Relaxed structures from a DFT study of these cases:
- a 2-atom Ru cluster on bare cubic TaN(100), distorted
- a single Ru adatom on bare cubic TaN(100), distorted
- a 3-atom Ru cluster on bare cubic TaN(100), distorted
- a 4-atom Ru cluster on bare cubic TaN(100), distorted
- a 5-atom Ru cluster on bare cubic TaN(100), distorted
- a 6-atom Ru cluster on bare cubic TaN(100), distorted

They can include metastable forms and reference structures, such as a clean host or a free molecule. Learned potentials proposed many of the starting structures, and made any amorphous part.

A slab (N48Ru3Ta48), relaxed in PBEsol with the first 32 atoms held:
99
Lattice="12.4087 0 0 0 12.4087 0 0 0 23.4" pbc="T T F"
N 0 0 2
N 3.102 0 2
N 6.204 0 2
N 9.307 0 2
Ta 1.551 1.551 2
Ta 4.653 1.551 2
Ta 7.755 1.551 2
Ta 10.858 1.551 2
N 0 3.102 2
N 3.102 3.102 2
N 6.204 3.102 2
N 9.307 3.102 2
Ta 1.551 4.653 2
Ta 4.653 4.653 2
Ta 7.755 4.653 2
Ta 10.858 4.653 2
N 0 6.204 2
N 3.102 6.204 2
N 6.204 6.204 2
N 9.307 6.204 2
Ta 1.551 7.755 2
Ta 4.653 7.755 2
Ta 7.755 7.755 2
Ta 10.858 7.755 2
N 0 9.306 2
N 3.102 9.306 2
N 6.204 9.306 2
N 9.307 9.306 2
Ta 1.551 10.858 2
Ta 4.653 10.858 2
Ta 7.755 10.858 2
Ta 10.858 10.858 2
Ta 0.165 -0.001 4.142
Ta 6.342 0.006 4.146
N 10.879 1.39 4.128
N 7.742 1.717 4.126
Ta 3.255 3.102 4.06
Ta 6.024 3.102 4.087
Ta 12.283 3.102 4.146
N 7.742 4.487 4.126
N 10.879 4.814 4.128
Ta 0.165 6.205 4.142
Ta 6.342 6.197 4.146
N 4.668 7.597 4.103
N 10.867 7.577 4.104
N 1.525 7.937 4.097
N 7.742 7.911 4.119
Ta 6.061 9.306 4.144
Ta 12.226 9.306 4.129
N 1.525 10.676 4.097
N 7.742 10.701 4.119
N 4.668 11.015 4.103
N 10.867 11.035 4.104
Ta 9.191 0.01 4.211
N 4.641 1.402 4.228
N 1.555 1.702 4.203
Ta 9.418 3.102 4.191
N 1.555 4.501 4.203
N 4.641 4.802 4.228
Ta 2.975 6.209 4.173
Ta 9.191 6.194 4.211
Ta 3.215 9.306 4.214
Ta 9.426 9.306 4.189
Ta 2.975 12.404 4.173
Ta 7.829 1.498 6.25
Ta 10.736 1.526 6.239
N 3.145 3.102 6.156
N 6.275 3.102 6.173
Ta 7.829 4.705 6.25
Ta 10.736 4.677 6.239
Ta 1.606 7.731 6.183
Ta 7.816 7.718 6.21
Ta 4.598 7.806 6.193
Ta 10.787 7.772 6.193
Ta 4.598 10.807 6.193
Ta 10.786 10.841 6.193
Ta 1.606 10.882 6.183
Ta 7.816 10.895 6.21
N 12.251 3.102 6.283
Ta 4.646 1.447 6.441
Ta 1.606 1.477 6.384
Ta 1.606 4.728 6.384
Ta 4.646 4.757 6.441
N 12.399 6.227 6.388
N 6.208 6.254 6.432
N 6.201 9.306 6.426
N 12.397 9.306 6.402
N 6.208 12.359 6.432
N 12.399 12.385 6.388
N 9.267 3.102 6.547
N 3.127 6.254 6.546
N 3.127 12.359 6.546
N 3.068 9.306 6.596
N 9.275 9.306 6.58
N 9.32 6.254 6.677
N 9.32 12.359 6.677
Ru 0.644 3.102 8.079
Ru 3.238 3.102 8.067
Ru 5.838 3.102 8.058

A slab (N48Ru3Ta48), relaxed in PBEsol with the first 32 atoms held:
99
Lattice="12.4087 0 0 0 12.4087 0 0 0 23.4" pbc="T T F"
N 0 0 2
N 3.102 0 2
N 6.204 0 2
N 9.307 0 2
Ta 1.551 1.551 2
Ta 4.653 1.551 2
Ta 7.755 1.551 2
Ta 10.858 1.551 2
N 0 3.102 2
N 3.102 3.102 2
N 6.204 3.102 2
N 9.307 3.102 2
Ta 1.551 4.653 2
Ta 4.653 4.653 2
Ta 7.755 4.653 2
Ta 10.858 4.653 2
N 0 6.204 2
N 3.102 6.204 2
N 6.204 6.204 2
N 9.307 6.204 2
Ta 1.551 7.755 2
Ta 4.653 7.755 2
Ta 7.755 7.755 2
Ta 10.858 7.755 2
N 0 9.306 2
N 3.102 9.306 2
N 6.204 9.306 2
N 9.307 9.306 2
Ta 1.551 10.858 2
Ta 4.653 10.858 2
Ta 7.755 10.858 2
Ta 10.858 10.858 2
N 4.634 1.38 4.127
N 10.86 1.388 4.116
N 1.557 1.727 4.129
N 7.782 1.72 4.108
Ta 3.275 3.124 4.114
N 7.763 4.471 4.096
N 10.849 4.834 4.089
Ta 0.155 6.205 4.118
Ta 2.932 6.205 4.08
N 10.847 7.576 4.088
N 7.762 7.937 4.096
Ta 3.274 9.284 4.117
N 1.556 10.683 4.127
N 7.78 10.688 4.108
N 4.634 11.029 4.125
N 10.861 11.021 4.116
Ta 0.128 0.001 4.207
Ta 2.943 0.001 4.165
Ta 6.314 0 4.196
Ta 9.173 -0.001 4.156
Ta 6.068 3.087 4.172
Ta 9.469 3.098 4.16
Ta 12.294 3.113 4.183
N 1.565 4.502 4.207
N 4.671 4.808 4.185
Ta 6.328 6.204 4.17
Ta 9.151 6.204 4.173
N 4.67 7.6 4.182
N 1.566 7.909 4.206
Ta 6.066 9.321 4.171
Ta 9.468 9.312 4.16
Ta 12.294 9.296 4.183
N 3.187 6.201 6.134
Ta 1.47 1.478 6.249
Ta 7.728 1.506 6.194
Ta 10.901 1.55 6.205
N 3.066 3.007 6.21
Ta 10.864 4.628 6.174
Ta 7.762 4.677 6.184
Ta 7.764 7.731 6.183
Ta 10.863 7.781 6.174
N 3.067 9.411 6.217
Ta 1.47 10.935 6.246
Ta 7.729 10.903 6.194
Ta 10.9 10.86 6.204
Ta 4.743 1.56 6.258
Ta 4.742 10.853 6.254
N 3.107 0.002 6.42
Ta 4.782 4.644 6.395
Ta 1.447 4.654 6.394
N 12.338 6.205 6.446
Ta 1.45 7.751 6.392
Ta 4.781 7.763 6.391
N 9.317 0.001 6.475
N 6.292 3.088 6.502
N 9.313 3.089 6.456
N 12.389 3.1 6.533
N 6.258 6.205 6.531
N 9.318 6.204 6.483
N 6.289 9.321 6.499
N 9.312 9.321 6.457
N 12.392 9.309 6.53
N 6.217 0.001 6.624
N 12.342 0.001 6.662
Ru 3.035 6.193 8.033
Ru 3.149 3.608 8.062
Ru 3.149 8.775 8.063

A slab (N48Ru3Ta48, net moment 1.4 μB), relaxed in PBEsol with the first 32 atoms held:
99
Lattice="12.4087 0 0 0 12.4087 0 0 0 23.4" pbc="T T F"
N 0 0 2
N 3.102 0 2
N 6.204 0 2
N 9.307 0 2
Ta 1.551 1.551 2
Ta 4.653 1.551 2
Ta 7.755 1.551 2
Ta 10.858 1.551 2
N 0 3.102 2
N 3.102 3.102 2
N 6.204 3.102 2
N 9.307 3.102 2
Ta 1.551 4.653 2
Ta 4.653 4.653 2
Ta 7.755 4.653 2
Ta 10.858 4.653 2
N 0 6.204 2
N 3.102 6.204 2
N 6.204 6.204 2
N 9.307 6.204 2
Ta 1.551 7.755 2
Ta 4.653 7.755 2
Ta 7.755 7.755 2
Ta 10.858 7.755 2
N 0 9.306 2
N 3.102 9.306 2
N 6.204 9.306 2
N 9.307 9.306 2
Ta 1.551 10.858 2
Ta 4.653 10.858 2
Ta 7.755 10.858 2
Ta 10.858 10.858 2
N 4.643 1.377 4.113
N 7.755 1.714 4.146
Ta 9.483 3.103 4.079
Ta 12.236 3.102 4.069
N 7.753 4.49 4.146
N 4.645 4.827 4.113
Ta 2.947 6.213 4.147
N 4.645 7.582 4.105
N 10.844 7.585 4.1
N 1.56 7.933 4.107
N 7.769 7.928 4.107
Ta 9.46 9.307 4.145
N 1.558 10.68 4.107
N 7.767 10.685 4.107
N 4.646 11.03 4.105
N 10.846 11.028 4.1
Ta 2.947 12.399 4.147
Ta 0.135 0.006 4.195
Ta 9.146 0.007 4.154
N 10.854 1.392 4.222
N 1.55 1.705 4.154
Ta 3.227 3.102 4.178
Ta 6.092 3.101 4.203
N 1.549 4.499 4.154
N 10.855 4.813 4.223
Ta 0.135 6.199 4.195
Ta 6.337 6.207 4.186
Ta 9.146 6.196 4.154
Ta 3.257 9.307 4.153
Ta 6.08 9.306 4.195
Ta 12.279 9.306 4.196
Ta 6.337 12.406 4.186
N 0.005 3.102 6.124
N 9.266 3.102 6.121
Ta 4.683 1.57 6.198
Ta 4.684 4.633 6.198
Ta 1.511 7.714 6.193
Ta 7.696 7.725 6.193
Ta 4.71 7.783 6.194
Ta 10.913 7.808 6.191
Ta 4.709 10.83 6.195
Ta 10.912 10.805 6.192
Ta 1.512 10.9 6.194
Ta 7.696 10.888 6.194
Ta 1.521 1.532 6.315
Ta 7.709 1.546 6.302
Ta 1.52 4.673 6.316
Ta 7.709 4.658 6.302
Ta 10.868 1.466 6.447
N 3.116 3.102 6.438
Ta 10.869 4.738 6.447
N 9.305 6.254 6.418
N 3.107 9.306 6.432
N 9.303 9.307 6.431
N 9.305 12.359 6.418
N 6.187 3.102 6.531
N 3.109 6.209 6.457
N 12.389 6.242 6.532
N 3.109 12.404 6.458
N 12.389 12.372 6.531
N 6.176 0.002 6.584
N 6.176 6.202 6.583
N 0.045 9.307 6.569
N 6.226 9.306 6.584
Ru 9.532 3.101 8.095
Ru 12.184 3.101 8.1
Ru 10.852 3.091 10

A slab (N48Ru3Ta48), relaxed in r2SCAN+rVV10 with the first 32 atoms held:
99
Lattice="12.4087 0 0 0 12.4087 0 0 0 23.4" pbc="T T F"
N 0 0 2
N 3.102 0 2
N 6.204 0 2
N 9.307 0 2
Ta 1.551 1.551 2
Ta 4.653 1.551 2
Ta 7.755 1.551 2
Ta 10.858 1.551 2
N 0 3.102 2
N 3.102 3.102 2
N 6.204 3.102 2
N 9.307 3.102 2
Ta 1.551 4.653 2
Ta 4.653 4.653 2
Ta 7.755 4.653 2
Ta 10.858 4.653 2
N 0 6.204 2
N 3.102 6.204 2
N 6.204 6.204 2
N 9.307 6.204 2
Ta 1.551 7.755 2
Ta 4.653 7.755 2
Ta 7.755 7.755 2
Ta 10.858 7.755 2
N 0 9.306 2
N 3.102 9.306 2
N 6.204 9.306 2
N 9.307 9.306 2
Ta 1.551 10.858 2
Ta 4.653 10.858 2
Ta 7.755 10.858 2
Ta 10.858 10.858 2
Ta 0.214 0.037 4.122
Ta 6.35 0.045 4.136
N 10.907 1.401 4.142
N 7.76 1.745 4.121
Ta 3.268 3.109 4.061
Ta 6.003 3.101 4.083
N 7.746 4.48 4.142
N 10.899 4.833 4.125
Ta 0.213 6.169 4.132
Ta 6.355 6.186 4.134
N 4.675 7.584 4.129
N 10.902 7.567 4.119
N 1.515 7.944 4.081
N 7.725 7.929 4.122
Ta 6.032 9.311 4.135
Ta 12.197 9.316 4.12
N 1.515 10.676 4.11
N 7.724 10.709 4.143
N 4.681 11.046 4.106
N 10.901 11.067 4.102
Ta 2.975 0.018 4.19
Ta 9.206 0.017 4.24
Ta 9.434 3.113 4.208
Ta 12.316 3.123 4.177
Ta 2.972 6.192 4.191
Ta 9.203 6.205 4.233
Ta 3.217 9.312 4.245
Ta 9.427 9.315 4.213
N 4.639 1.416 4.348
N 1.576 1.734 4.293
N 4.649 4.801 4.295
N 1.587 4.486 4.385
N 3.18 3.1 6.208
N 6.283 3.102 6.179
Ta 10.725 4.671 6.24
Ta 1.636 7.711 6.178
Ta 7.844 7.693 6.22
Ta 4.575 7.82 6.214
Ta 10.763 7.78 6.211
Ta 4.574 10.784 6.202
Ta 10.76 10.824 6.199
Ta 1.632 10.896 6.194
Ta 7.836 10.911 6.231
Ta 7.85 1.489 6.258
Ta 10.73 1.531 6.254
N 12.238 3.105 6.32
Ta 7.854 4.708 6.271
N 0.01 12.393 6.348
N 0.014 6.215 6.37
N 6.212 6.25 6.42
N 6.195 9.305 6.408
N 12.391 9.308 6.372
N 6.212 12.359 6.427
Ta 1.644 1.501 6.47
Ta 4.664 1.457 6.537
Ta 1.643 4.699 6.501
Ta 4.677 4.729 6.536
N 9.261 3.101 6.589
N 3.154 6.233 6.597
N 9.252 9.305 6.636
N 3.154 12.367 6.603
N 3.046 9.306 6.673
N 9.339 12.359 6.749
N 9.342 6.252 6.762
Ru 0.628 3.057 8.144
Ru 5.915 3.115 8.108
Ru 3.264 3.102 8.153

A slab (N48Ru3Ta48), relaxed in RPBE with the first 32 atoms held:
99
Lattice="12.4087 0 0 0 12.4087 0 0 0 23.4" pbc="T T F"
N 0 0 2
N 3.102 0 2
N 6.204 0 2
N 9.307 0 2
Ta 1.551 1.551 2
Ta 4.653 1.551 2
Ta 7.755 1.551 2
Ta 10.858 1.551 2
N 0 3.102 2
N 3.102 3.102 2
N 6.204 3.102 2
N 9.307 3.102 2
Ta 1.551 4.653 2
Ta 4.653 4.653 2
Ta 7.755 4.653 2
Ta 10.858 4.653 2
N 0 6.204 2
N 3.102 6.204 2
N 6.204 6.204 2
N 9.307 6.204 2
Ta 1.551 7.755 2
Ta 4.653 7.755 2
Ta 7.755 7.755 2
Ta 10.858 7.755 2
N 0 9.306 2
N 3.102 9.306 2
N 6.204 9.306 2
N 9.307 9.306 2
Ta 1.551 10.858 2
Ta 4.653 10.858 2
Ta 7.755 10.858 2
Ta 10.858 10.858 2
Ta 3.101 0.254 4.13
Ta 3.101 5.95 4.13
N 11.035 7.744 4.135
N 7.579 7.753 4.133
N 7.579 10.859 4.132
N 11.035 10.868 4.135
Ta 0.186 0.216 4.182
Ta 6.026 0.214 4.182
N 7.72 1.616 4.164
N 10.895 1.612 4.162
Ta 3.103 3.103 4.155
N 7.724 4.588 4.163
N 10.891 4.592 4.162
Ta 0.185 5.989 4.181
Ta 6.026 5.99 4.182
Ta 9.307 6.246 4.234
N 1.641 7.595 4.2
N 4.565 7.587 4.204
Ta 0.168 9.306 4.201
Ta 6.02 9.306 4.196
Ta 9.31 9.306 4.191
N 1.641 11.017 4.199
N 4.565 11.025 4.203
Ta 9.307 12.369 4.234
Ta 0.203 3.103 4.265
Ta 6.005 3.103 4.258
Ta 3.106 9.306 4.267
Ta 9.306 3.098 4.381
N 1.666 1.634 4.948
N 4.542 1.633 4.945
N 1.667 4.571 4.949
N 4.542 4.572 4.946
Ta 7.888 7.647 6.302
Ta 10.727 7.651 6.303
Ta 1.655 7.858 6.348
Ta 1.654 10.754 6.347
Ta 7.889 10.967 6.302
Ta 10.726 10.963 6.302
Ta 7.885 1.47 6.399
Ta 10.731 1.468 6.397
Ta 7.886 4.734 6.397
Ta 10.731 4.736 6.395
Ta 4.54 7.857 6.353
Ta 4.54 10.755 6.353
N 6.37 3.102 6.46
N 12.242 3.102 6.458
N 0.026 6.252 6.505
N 6.183 6.253 6.505
N 0.001 9.306 6.475
N 6.196 9.306 6.463
N 9.304 9.307 6.55
N 0.026 12.361 6.504
N 6.183 12.361 6.504
N 9.309 3.102 6.707
N 3.105 3.102 6.764
N 3.103 6.26 6.922
N 3.103 12.353 6.92
Ta 1.581 1.517 6.987
Ta 4.634 1.518 6.983
Ta 1.581 4.688 6.988
Ta 4.634 4.686 6.984
N 9.307 6.281 7.135
N 3.102 9.307 7.125
N 9.307 12.333 7.136
Ru 0.259 3.102 8.474
Ru 5.958 3.101 8.476
Ru 3.108 3.102 8.731

A slab (N48Ru3Ta48, net moment 3.5 μB), relaxed in r2SCAN+rVV10 with the first 32 atoms held:
99
Lattice="12.4087 0 0 0 12.4087 0 0 0 23.4" pbc="T T F"
N 0 0 2
N 3.102 0 2
N 6.204 0 2
N 9.307 0 2
Ta 1.551 1.551 2
Ta 4.653 1.551 2
Ta 7.755 1.551 2
Ta 10.858 1.551 2
N 0 3.102 2
N 3.102 3.102 2
N 6.204 3.102 2
N 9.307 3.102 2
Ta 1.551 4.653 2
Ta 4.653 4.653 2
Ta 7.755 4.653 2
Ta 10.858 4.653 2
N 0 6.204 2
N 3.102 6.204 2
N 6.204 6.204 2
N 9.307 6.204 2
Ta 1.551 7.755 2
Ta 4.653 7.755 2
Ta 7.755 7.755 2
Ta 10.858 7.755 2
N 0 9.306 2
N 3.102 9.306 2
N 6.204 9.306 2
N 9.307 9.306 2
Ta 1.551 10.858 2
Ta 4.653 10.858 2
Ta 7.755 10.858 2
Ta 10.858 10.858 2
N 4.622 1.378 4.14
N 7.693 1.728 4.125
Ta 9.474 2.99 4.112
Ta 12.259 2.986 4.077
N 7.761 4.47 4.146
N 4.632 4.88 4.102
Ta 2.908 6.212 4.121
Ta 9.142 6.172 4.122
N 4.628 7.607 4.134
N 10.828 7.57 4.144
N 7.809 7.949 4.116
N 1.574 7.956 4.114
Ta 3.288 9.345 4.123
Ta 9.496 9.338 4.105
N 1.537 10.684 4.118
N 7.821 10.75 4.13
N 4.645 11.062 4.109
N 10.863 11.069 4.144
Ta 2.921 12.393 4.12
Ta 9.234 0.112 4.166
N 1.63 1.718 4.172
Ta 3.292 3.125 4.159
Ta 6.068 3.124 4.215
N 1.543 4.47 4.157
N 10.862 4.713 4.218
Ta 0.134 6.177 4.232
Ta 6.329 6.219 4.238
Ta 6.103 9.337 4.21
Ta 6.32 0.009 4.273
Ta 0.102 0.069 4.304
Ta 12.283 9.306 4.256
N 10.872 1.422 4.652
Ta 4.748 1.542 6.227
N 9.209 3.123 6.181
N 12.394 3.101 6.177
Ta 4.729 4.65 6.197
Ta 1.461 7.699 6.201
Ta 4.745 7.75 6.212
Ta 7.658 7.667 6.209
Ta 10.945 7.817 6.218
Ta 10.943 10.752 6.229
Ta 1.482 10.912 6.218
Ta 4.76 10.856 6.208
Ta 7.669 10.915 6.234
Ta 1.465 1.48 6.34
Ta 7.69 1.474 6.275
Ta 1.473 4.72 6.315
Ta 7.659 4.7 6.299
N 3.103 0.004 6.417
N 3.138 3.101 6.355
N 3.093 6.21 6.416
N 9.303 6.233 6.365
N 3.128 9.306 6.36
N 9.309 9.288 6.376
Ta 10.867 4.661 6.54
N 9.319 12.348 6.465
N 6.219 3.098 6.578
N 12.335 6.23 6.584
N 6.248 9.302 6.609
Ta 10.92 1.444 6.717
N 6.144 6.212 6.74
N 0.083 9.295 6.668
N 12.357 12.324 6.715
N 6.168 12.395 6.763
Ru 9.581 3.201 8.218
Ru 12.315 3.184 8.2
Ru 10.935 3.418 10.124

A slab (N48Ru3Ta48, net moment 2.2 μB), relaxed in RPBE with the first 32 atoms held:
99
Lattice="12.4087 0 0 0 12.4087 0 0 0 23.4" pbc="T T F"
N 0 0 2
N 3.102 0 2
N 6.204 0 2
N 9.307 0 2
Ta 1.551 1.551 2
Ta 4.653 1.551 2
Ta 7.755 1.551 2
Ta 10.858 1.551 2
N 0 3.102 2
N 3.102 3.102 2
N 6.204 3.102 2
N 9.307 3.102 2
Ta 1.551 4.653 2
Ta 4.653 4.653 2
Ta 7.755 4.653 2
Ta 10.858 4.653 2
N 0 6.204 2
N 3.102 6.204 2
N 6.204 6.204 2
N 9.307 6.204 2
Ta 1.551 7.755 2
Ta 4.653 7.755 2
Ta 7.755 7.755 2
Ta 10.858 7.755 2
N 0 9.306 2
N 3.102 9.306 2
N 6.204 9.306 2
N 9.307 9.306 2
Ta 1.551 10.858 2
Ta 4.653 10.858 2
Ta 7.755 10.858 2
Ta 10.858 10.858 2
Ta 9.463 3.101 4.124
Ta 12.266 3.101 4.099
N 4.646 7.587 4.148
N 4.645 11.024 4.147
Ta 9.172 0.023 4.193
N 4.634 1.381 4.162
N 1.562 1.703 4.217
N 7.754 1.713 4.197
Ta 3.245 3.101 4.216
N 1.563 4.499 4.22
N 7.755 4.49 4.197
N 4.632 4.821 4.163
Ta 2.945 6.217 4.192
Ta 9.171 6.18 4.193
N 10.845 7.589 4.16
N 1.554 7.931 4.154
N 7.773 7.907 4.162
Ta 3.263 9.305 4.186
Ta 6.089 9.306 4.244
Ta 9.445 9.307 4.169
N 1.557 10.681 4.152
N 7.773 10.705 4.162
N 10.845 11.024 4.16
Ta 2.946 12.396 4.195
Ta 0.12 0.017 4.284
Ta 6.314 0.005 4.278
N 10.861 1.419 4.347
Ta 6.099 3.102 4.266
N 10.86 4.783 4.343
Ta 0.12 6.185 4.282
Ta 6.313 6.197 4.278
Ta 12.292 9.307 4.271
N 9.26 3.102 6.224
N 12.376 3.099 6.22
Ta 4.719 1.521 6.304
Ta 4.719 4.682 6.304
Ta 1.498 7.719 6.29
Ta 4.729 7.729 6.297
Ta 7.672 7.695 6.301
Ta 10.932 7.819 6.295
Ta 10.933 10.793 6.296
Ta 1.5 10.889 6.29
Ta 4.726 10.882 6.296
Ta 7.673 10.916 6.301
Ta 1.497 1.519 6.438
Ta 7.688 1.51 6.406
Ta 1.497 4.681 6.439
Ta 7.688 4.694 6.407
N 3.132 3.102 6.474
N 9.311 6.255 6.516
N 3.124 9.306 6.49
N 9.295 9.305 6.488
N 9.311 12.356 6.518
N 3.095 0.002 6.577
Ta 10.868 1.484 6.619
Ta 10.87 4.717 6.617
N 3.094 6.201 6.575
N 6.193 3.101 6.663
N 12.373 6.25 6.713
N 6.216 9.306 6.702
N 12.375 12.361 6.713
N 0.056 9.305 6.771
N 6.177 6.21 6.878
N 6.178 12.401 6.875
Ru 9.552 3.103 8.284
Ru 12.242 3.103 8.268
Ru 10.904 3.109 10.237

A slab (N48Ru4Ta48), relaxed in PBEsol with the first 32 atoms held:
100
Lattice="12.4087 0 0 0 12.4087 0 0 0 23.4" pbc="T T F"
N 0 0 2
N 3.102 0 2
N 6.204 0 2
N 9.307 0 2
Ta 1.551 1.551 2
Ta 4.653 1.551 2
Ta 7.755 1.551 2
Ta 10.858 1.551 2
N 0 3.102 2
N 3.102 3.102 2
N 6.204 3.102 2
N 9.307 3.102 2
Ta 1.551 4.653 2
Ta 4.653 4.653 2
Ta 7.755 4.653 2
Ta 10.858 4.653 2
N 0 6.204 2
N 3.102 6.204 2
N 6.204 6.204 2
N 9.307 6.204 2
Ta 1.551 7.755 2
Ta 4.653 7.755 2
Ta 7.755 7.755 2
Ta 10.858 7.755 2
N 0 9.306 2
N 3.102 9.306 2
N 6.204 9.306 2
N 9.307 9.306 2
Ta 1.551 10.858 2
Ta 4.653 10.858 2
Ta 7.755 10.858 2
Ta 10.858 10.858 2
Ta 0.195 0 4.087
Ta 2.965 0.002 4.093
N 10.887 1.383 4.123
N 7.764 1.723 4.106
Ta 3.268 3.061 4.108
Ta 6.068 3.11 4.14
N 1.569 4.485 4.122
N 7.771 4.49 4.111
N 4.629 4.804 4.119
N 10.855 4.819 4.106
N 4.633 7.602 4.112
N 10.859 7.591 4.106
N 1.564 7.923 4.115
N 7.761 7.92 4.11
Ta 3.268 9.345 4.121
Ta 6.063 9.303 4.141
N 7.763 10.687 4.105
N 10.883 11.025 4.122
Ta 6.34 0.001 4.176
Ta 9.204 0 4.205
N 4.679 1.394 4.203
N 1.557 1.702 4.216
Ta 9.458 3.1 4.155
Ta 12.286 3.102 4.16
Ta 0.132 6.203 4.184
Ta 2.954 6.204 4.188
Ta 6.302 6.202 4.198
Ta 9.17 6.208 4.177
Ta 9.455 9.307 4.155
Ta 12.282 9.309 4.156
N 1.56 10.705 4.203
N 4.675 11.018 4.204
N 3.139 0.018 6.183
Ta 7.798 1.519 6.198
Ta 10.807 1.554 6.236
N 3.1 3.209 6.219
Ta 1.503 4.736 6.244
Ta 7.748 4.712 6.204
Ta 10.867 4.668 6.195
Ta 1.506 7.653 6.233
Ta 4.712 7.719 6.239
Ta 7.749 7.701 6.203
Ta 10.861 7.738 6.195
Ta 7.798 10.892 6.197
Ta 10.798 10.854 6.237
N 12.317 12.407 6.215
Ta 4.716 4.689 6.25
N 3.095 9.181 6.25
Ta 4.787 1.552 6.417
N 6.28 3.119 6.441
N 12.373 3.131 6.437
N 6.264 9.298 6.434
N 12.376 9.269 6.426
Ta 1.486 10.755 6.441
Ta 4.774 10.882 6.416
N 6.278 0.002 6.524
Ta 1.495 1.649 6.462
N 9.293 3.141 6.489
N 3.114 6.199 6.49
N 9.312 6.204 6.544
N 9.289 9.267 6.494
N 9.322 0.002 6.571
N 6.242 6.207 6.642
N 12.347 6.203 6.628
Ru 3.231 0.058 8.109
Ru 3.178 2.65 8.106
Ru 3.156 9.876 8.114
Ru 0.568 12.388 8.096

A slab (N48Ru4Ta48), relaxed in PBEsol with the first 32 atoms held:
100
Lattice="12.4087 0 0 0 12.4087 0 0 0 23.4" pbc="T T F"
N 0 0 2
N 3.102 0 2
N 6.204 0 2
N 9.307 0 2
Ta 1.551 1.551 2
Ta 4.653 1.551 2
Ta 7.755 1.551 2
Ta 10.858 1.551 2
N 0 3.102 2
N 3.102 3.102 2
N 6.204 3.102 2
N 9.307 3.102 2
Ta 1.551 4.653 2
Ta 4.653 4.653 2
Ta 7.755 4.653 2
Ta 10.858 4.653 2
N 0 6.204 2
N 3.102 6.204 2
N 6.204 6.204 2
N 9.307 6.204 2
Ta 1.551 7.755 2
Ta 4.653 7.755 2
Ta 7.755 7.755 2
Ta 10.858 7.755 2
N 0 9.306 2
N 3.102 9.306 2
N 6.204 9.306 2
N 9.307 9.306 2
Ta 1.551 10.858 2
Ta 4.653 10.858 2
Ta 7.755 10.858 2
Ta 10.858 10.858 2
N 10.858 1.378 4.115
N 1.545 1.696 4.141
Ta 3.276 3.07 4.085
Ta 6.048 3.111 4.078
N 1.568 4.487 4.141
N 10.861 4.812 4.104
Ta 2.943 6.222 4.144
Ta 6.353 6.168 4.092
Ta 9.166 6.211 4.141
N 4.654 7.591 4.149
N 10.874 7.588 4.102
N 1.55 7.933 4.107
N 7.743 7.895 4.146
N 1.569 10.69 4.1
N 7.766 10.684 4.105
N 4.654 11.014 4.103
N 10.829 11.011 4.112
Ta 9.155 12.406 4.136
Ta 2.967 0.004 4.157
Ta 6.348 0.008 4.185
N 4.667 1.395 4.241
N 7.744 1.71 4.174
Ta 9.419 3.09 4.191
Ta 12.299 3.099 4.205
N 7.771 4.507 4.231
N 4.625 4.8 4.169
Ta 0.145 6.196 4.17
Ta 3.255 9.3 4.152
Ta 6.072 9.283 4.218
Ta 9.434 9.282 4.165
Ta 12.279 9.315 4.192
Ta 0.128 12.398 4.18
N 6.188 3.123 6.137
Ta 10.862 1.57 6.207
N 3.036 3.035 6.168
Ta 10.884 4.619 6.197
N 6.257 6.218 6.18
Ta 1.479 7.759 6.191
Ta 10.898 7.795 6.196
Ta 4.689 10.793 6.199
Ta 10.915 10.811 6.209
Ta 1.496 10.859 6.194
Ta 7.731 10.883 6.195
Ta 1.522 1.508 6.269
Ta 7.747 1.563 6.341
Ta 1.487 4.626 6.291
Ta 4.726 7.808 6.317
Ta 7.738 7.772 6.285
Ta 7.848 4.59 6.447
Ta 4.512 4.775 6.434
N 9.337 6.209 6.416
N 3.03 6.283 6.362
N 3.111 12.365 6.433
Ta 4.712 1.481 6.473
N 9.36 3.08 6.52
N 12.397 3.074 6.546
N 12.384 6.204 6.544
N 3.096 9.299 6.467
N 9.324 9.322 6.502
N 6.202 12.368 6.509
N 9.321 12.384 6.452
N 0.011 9.308 6.62
N 6.25 9.338 6.57
N 12.373 12.393 6.559
Ru 6.098 3.201 8.091
Ru 3.434 3.299 8.12
Ru 5.994 5.871 8.127
Ru 4.871 4.433 9.708
